Relaxed surfaces of HfTiN (P4/nmm)

Miller indices refer to the conventional cell with roughly a = 3.2 Å, c = 8.2 Å. A slab's termination, or an adsorbate's site, needn't be the most stable one. Unless it was free, the lattice is the bulk crystal's, which may come from another functional.

A (001) slab (8 Hf, 8 N and 8 Ti atoms), relaxed in RPBE with the first 12 atoms held:
24
Lattice="4.5831 0 0 0 4.5836 0 0 0 29.0186" pbc="T T F"
Ti 0 1.146 6.28
Ti 2.292 3.438 6.28
Ti 2.292 1.146 7.843
Ti 0 3.438 7.843
N 2.292 1.146 9.943
N 0 3.438 9.943
Hf 0 1.146 9.962
Hf 2.292 3.438 9.962
N 0 1.146 12.204
Hf 2.292 1.146 12.186
Hf 0 3.438 12.186
N 2.292 3.438 12.204
Ti 0 1.146 14.316
Ti 2.292 3.438 14.316
Ti 2.292 1.146 15.897
Ti 0 3.438 15.897
Hf 0 1.146 17.916
Hf 2.292 3.438 17.916
N 2.292 1.146 18.062
N 0 3.438 18.062
Hf 2.292 1.146 20.153
Hf 0 3.438 20.153
N 0 1.146 20.317
N 2.292 3.438 20.317

A (001) slab with H added as an adsorbate (1 H, 16 Hf, 16 N and 16 Ti atoms), relaxed in RPBE with the first 24 atoms held:
49
Lattice="4.5831 4.5836 0 -4.5831 4.5836 0 0 0 29.0186" pbc="T T F"
N 0 1.146 6.2
N -2.292 3.438 6.2
N 2.292 3.438 6.2
N 0 5.73 6.2
Hf 0 3.438 6.365
Hf -2.292 5.73 6.365
Hf 2.292 5.73 6.365
Hf 0 8.021 6.365
N 0 3.438 8.457
N -2.292 5.73 8.457
N 2.292 5.73 8.457
N 0 8.021 8.457
Hf 0 1.146 8.602
Hf -2.292 3.438 8.602
Hf 2.292 3.438 8.602
Hf 0 5.73 8.602
Ti 0 3.438 10.621
Ti -2.292 5.73 10.621
Ti 2.292 5.73 10.621
Ti 0 8.021 10.621
Ti 0 1.146 12.204
Ti -2.292 3.438 12.204
Ti 2.292 3.438 12.204
Ti 0 5.73 12.204
N 0 1.146 14.314
N -2.292 3.438 14.314
Hf 0 3.438 14.339
N 2.292 3.438 14.314
Hf -2.292 5.73 14.341
N 0 5.73 14.314
Hf 2.292 5.73 14.337
Hf 0 8.021 14.339
Hf 0.002 1.146 16.563
Hf -2.292 3.44 16.563
N 0 3.438 16.568
Hf 2.292 3.435 16.563
N -2.292 5.73 16.561
Hf -0.002 5.73 16.563
N 2.292 5.73 16.561
N 0 8.021 16.568
Ti 0 3.438 18.666
Ti -2.292 5.73 18.671
Ti 2.292 5.73 18.656
Ti 0 8.021 18.666
Ti -0.012 1.146 20.22
Ti -2.292 3.426 20.22
Ti 2.292 3.449 20.22
Ti 0.012 5.73 20.22
H -2.292 5.73 20.629

A (001) slab with H added as an adsorbate (1 H, 16 Hf, 16 N and 16 Ti atoms), relaxed in RPBE with the first 24 atoms held:
49
Lattice="4.5831 4.5836 0 -4.5831 4.5836 0 0 0 29.0186" pbc="T T F"
N 0 1.146 6.2
N -2.292 3.438 6.2
N 2.292 3.438 6.2
N 0 5.73 6.2
Hf 0 3.438 6.365
Hf -2.292 5.73 6.365
Hf 2.292 5.73 6.365
Hf 0 8.021 6.365
N 0 3.438 8.457
N -2.292 5.73 8.457
N 2.292 5.73 8.457
N 0 8.021 8.457
Hf 0 1.146 8.602
Hf -2.292 3.438 8.602
Hf 2.292 3.438 8.602
Hf 0 5.73 8.602
Ti 0 3.438 10.621
Ti -2.292 5.73 10.621
Ti 2.292 5.73 10.621
Ti 0 8.021 10.621
Ti 0 1.146 12.204
Ti -2.292 3.438 12.204
Ti 2.292 3.438 12.204
Ti 0 5.73 12.204
N 0.001 1.147 14.31
N -2.292 3.437 14.317
Hf -0.002 3.44 14.341
N 2.291 3.437 14.31
Hf -2.289 5.727 14.341
N 0.001 5.73 14.317
Hf 2.289 5.732 14.334
Hf 0.002 8.019 14.334
Hf 0.002 1.148 16.54
Hf 2.29 3.436 16.54
Hf -2.287 3.442 16.572
N -0.001 3.438 16.59
N -2.291 5.729 16.59
Hf -0.004 5.725 16.572
N 2.291 5.73 16.562
N 0 8.021 16.562
Ti 0.039 3.399 18.701
Ti 2.301 5.72 18.657
Ti -2.33 5.768 18.701
Ti -0.01 8.031 18.657
Ti -2.294 3.436 20.194
Ti 0.002 5.732 20.194
Ti -0.105 1.041 20.39
Ti 2.396 3.543 20.39
H 3.437 4.584 21.656
